Relaxed structures: Zr4C2NO

One point defect at a time was put into Zr4C2NO: N vacancy; O vacancy; H interstitial. The perfect cell has 32 atoms. Its lattice was held, and the atoms relaxed.

Zr4C2NO (R-3m), relaxed in r2SCAN+D3(BJ):
{"group": "R-3m", "cell": {"a": 3.274, "c": 32.258}, "sites": [["C", "6c", 0, 0, 0.2503], ["N", "3b", 0, 0, 0.5], ["O", "3a", 0, 0, 0], ["Zr", "6c", 0, 0, 0.1246], ["Zr", "6c", 0, 0, 0.3781]]}

A neutral N vacancy in Zr4C2NO (R-3m), 32-atom cell, relaxed in r2SCAN:
{"group": "R-3m", "cell": {"a": 6.569, "c": 32.388}, "sites": [["C", "6c", 0, 0, 0.25], ["C", "18h", 0.0007, 0.5003, 0.2495], ["N", "9e", 0, 0.5, 0], ["O", "3b", 0, 0, 0.5], ["O", "9d", 0, 0.5, 0.5], ["Zr", "6c", 0, 0, 0.1209], ["Zr", "6c", 0, 0, 0.3745], ["Zr", "18h", 0.0005, 0.5002, 0.1218], ["Zr", "18h", 0.0092, 0.5046, 0.376]]}

A neutral N vacancy in Zr4C2NO (R-3m), 32-atom cell, relaxed in PBEsol:
{"group": "R-3m", "cell": {"a": 6.522, "c": 32.058}, "sites": [["C", "6c", 0, 0, 0.25], ["C", "18h", 0.0002, 0.5001, 0.2496], ["N", "9e", 0, 0.5, 0], ["O", "3b", 0, 0, 0.5], ["O", "9d", 0, 0.5, 0.5], ["Zr", "6c", 0, 0, 0.1215], ["Zr", "6c", 0, 0, 0.3744], ["Zr", "18h", 0.0008, 0.5004, 0.1223], ["Zr", "18h", 0.0093, 0.5047, 0.376]]}

A neutral N vacancy in Zr4C2NO (R-3m), 32-atom cell, relaxed in r2SCAN+D3(BJ):
{"group": "R-3m", "cell": {"a": 6.547, "c": 32.258}, "sites": [["C", "6c", 0, 0, 0.25], ["C", "18h", 0.0006, 0.5003, 0.2495], ["N", "9e", 0, 0.5, 0], ["O", "3b", 0, 0, 0.5], ["O", "9d", 0, 0.5, 0.5], ["Zr", "6c", 0, 0, 0.1211], ["Zr", "6c", 0, 0, 0.3745], ["Zr", "18h", 0.0005, 0.5003, 0.1219], ["Zr", "18h", 0.0088, 0.5044, 0.3759]]}

A neutral O vacancy in Zr4C2NO (R-3m), 32-atom cell, relaxed in r2SCAN:
{"group": "R-3m", "cell": {"a": 6.569, "c": 32.388}, "sites": [["C", "6c", 0, 0, 0.2506], ["C", "18h", 0.0004, 0.5002, 0.2503], ["N", "3b", 0, 0, 0.5], ["N", "9d", 0, 0.5, 0.5], ["O", "9e", 0, 0.5, 0], ["Zr", "6c", 0, 0, 0.1242], ["Zr", "6c", 0, 0, 0.3779], ["Zr", "18h", 0.0006, 0.5003, 0.1247], ["Zr", "18h", 0.0038, 0.5019, 0.3773]]}

A neutral O vacancy in Zr4C2NO (R-3m), 32-atom cell, relaxed in PBEsol:
{"group": "R-3m", "cell": {"a": 6.522, "c": 32.058}, "sites": [["C", "6c", 0, 0, 0.2506], ["C", "18h", 0.0001, 0.5001, 0.7496], ["N", "3b", 0, 0, 0.5], ["N", "9d", 0, 0.5, 0.5], ["O", "9e", 0, 0.5, 0], ["Zr", "6c", 0, 0, 0.1244], ["Zr", "6c", 0, 0, 0.3775], ["Zr", "18h", 0.0008, 0.5004, 0.1249], ["Zr", "18h", 0.0045, 0.5023, 0.3772]]}

A neutral O vacancy in Zr4C2NO (R-3m), 32-atom cell, relaxed in r2SCAN+D3(BJ):
{"group": "R-3m", "cell": {"a": 6.547, "c": 32.258}, "sites": [["C", "6c", 0, 0, 0.2507], ["C", "18h", 0.0003, 0.5002, 0.2503], ["N", "3b", 0, 0, 0.5], ["N", "9d", 0, 0.5, 0.5], ["O", "9e", 0, 0.5, 0], ["Zr", "6c", 0, 0, 0.1242], ["Zr", "6c", 0, 0, 0.3778], ["Zr", "18h", 0.0006, 0.5003, 0.1246], ["Zr", "18h", 0.0036, 0.5018, 0.3772]]}

A neutral H interstitial in Zr4C2NO (R-3m), 32-atom cell, relaxed in r2SCAN:
{"group": "R3m", "cell": {"a": 6.569, "c": 32.388}, "sites": [["C", "3a", 0, 0, 0.2476], ["C", "3a", 0, 0, 0.7443], ["C", "9b", 0.0023, 0.5011, 0.2437], ["C", "9b", 0.0027, 0.5014, 0.7447], ["H", "3a", 0, 0, 0.178], ["N", "3a", 0, 0, 0.9947], ["N", "9b", 0.1671, 0.3342, 0.3278], ["O", "3a", 0, 0, 0.495], ["O", "9b", 0.0393, 0.5197, 0.493], ["Zr", "3a", 0, 0, 0.1167], ["Zr", "3a", 0, 0, 0.3697], ["Zr", "3a", 0, 0, 0.6196], ["Zr", "3a", 0, 0, 0.8729], ["Zr", "9b", 0.0063, 0.5031, 0.8725], ["Zr", "9b", 0.1668, 0.3337, 0.703], ["Zr", "9b", 0.1669, 0.3338, 0.4495], ["Zr", "9b", 0.1674, 0.3348, 0.9529]]}

A neutral H interstitial in Zr4C2NO (R-3m), 32-atom cell, relaxed in PBEsol:
{"group": "R3m", "cell": {"a": 6.522, "c": 32.058}, "sites": [["C", "3a", 0, 0, 0.2472], ["C", "3a", 0, 0, 0.7443], ["C", "9b", 0.002, 0.501, 0.2438], ["C", "9b", 0.0023, 0.5012, 0.7446], ["H", "3a", 0, 0, 0.1786], ["N", "3a", 0, 0, 0.9946], ["N", "9b", 0.1671, 0.3342, 0.3278], ["O", "3a", 0, 0, 0.495], ["O", "9b", 0.0367, 0.5184, 0.4932], ["Zr", "3a", 0, 0, 0.117], ["Zr", "3a", 0, 0, 0.3694], ["Zr", "3a", 0, 0, 0.6198], ["Zr", "3a", 0, 0, 0.8727], ["Zr", "9b", 0, 0.5, 0.1164], ["Zr", "9b", 0.0051, 0.5025, 0.8721], ["Zr", "9b", 0.1669, 0.3337, 0.7028], ["Zr", "9b", 0.1673, 0.3346, 0.9531]]}

A neutral H interstitial in Zr4C2NO (R-3m), 32-atom cell, relaxed in r2SCAN+D3(BJ):
{"group": "R3m", "cell": {"a": 6.547, "c": 32.258}, "sites": [["C", "3a", 0, 0, 0.2557], ["C", "3a", 0, 0, 0.7525], ["C", "9b", 0.1678, 0.3356, 0.0896], ["C", "9b", 0.168, 0.3361, 0.5886], ["H", "3a", 0, 0, 0.8219], ["N", "3a", 0, 0, 0.0053], ["N", "9b", 0.0008, 0.5004, 0.0055], ["O", "3a", 0, 0, 0.505], ["O", "9b", 0.1859, 0.3718, 0.8403], ["Zr", "3a", 0, 0, 0.1271], ["Zr", "3a", 0, 0, 0.3804], ["Zr", "3a", 0, 0, 0.6303], ["Zr", "3a", 0, 0, 0.8831], ["Zr", "9b", 0.0001, 0.5001, 0.8838], ["Zr", "9b", 0.0003, 0.5002, 0.6303], ["Zr", "9b", 0.0014, 0.5007, 0.3804], ["Zr", "9b", 0.1698, 0.3396, 0.461]]}
